Relaxed point defects in In2TeSe4 (I4/m)

Each is one defect in a periodic cell, named by the atoms that it adds and removes. Nearby atoms may have rearranged, and its site needn't be the most stable one. Unless it was free, the lattice is the bulk crystal's, which may come from another functional.

Ti in place of one Te atom (In16Se32Te7Ti, charge -3, atomic moments summing to 2.2 μB), loosely relaxed in r2SCAN+rVV10:
56
Lattice="7.566 -7.566 6.9651 7.566 7.566 6.9651 -7.566 -7.566 6.9651" pbc="T T T"
Te 3.761 -3.787 3.54
Se 2.295 1.355 3.542
Te 3.783 3.764 3.533
Se 1.368 -2.305 3.56
In 0.004 -3.805 5.226
In 3.796 -0.005 5.212
Se 5.296 -6.204 6.812
Se 6.211 5.295 6.815
Se -1.435 -2.451 6.947
Se 5.13 1.447 6.934
Se -2.439 -6.11 6.987
Se 1.444 -5.129 6.961
Se 6.109 -2.428 6.967
Se 2.451 -1.431 6.953
Te 7.57 0.004 6.974
In -3.928 -7.559 8.661
In 3.967 -7.568 8.666
In 7.533 -3.941 8.658
In -0.01 -3.773 8.725
In 3.796 -0.001 8.714
In 7.544 3.945 8.665
Se 1.351 -9.866 10.429
Se -2.397 -8.908 10.411
Se 2.388 -6.22 10.422
Se 8.907 -2.399 10.399
Se 9.867 1.343 10.424
Se 6.223 2.387 10.436
Te 3.795 -11.333 10.481
Se -1.345 -5.265 10.452
Se 6.208 -5.275 10.541
Te 3.799 -3.798 10.497
Se 1.34 -2.333 10.473
Se 5.263 -1.347 10.45
Se 2.348 1.328 10.468
Se 5.272 -8.939 10.563
In 0.021 -11.274 12.195
In 3.748 -7.556 12.188
In 0.027 -3.86 12.201
In 7.582 -3.751 12.181
In 3.846 -0.001 12.197
In 11.255 -0.008 12.202
Se 1.361 -12.852 13.821
Se 2.28 -1.356 13.82
Se 2.428 -9.012 13.908
Te 7.565 -7.563 13.861
Se 5.12 -6.127 13.905
Se 8.995 -5.117 13.914
Se 6.115 -2.429 13.895
Te 7.568 -0.002 13.908
Se 1.46 -5.132 13.983
Se 9.986 -1.46 13.974
In 3.807 -7.579 15.681
In 7.545 -3.786 15.678
Se 5.234 -8.901 17.464
Se 6.238 -5.227 17.456
Ti 7.565 -7.558 20.345
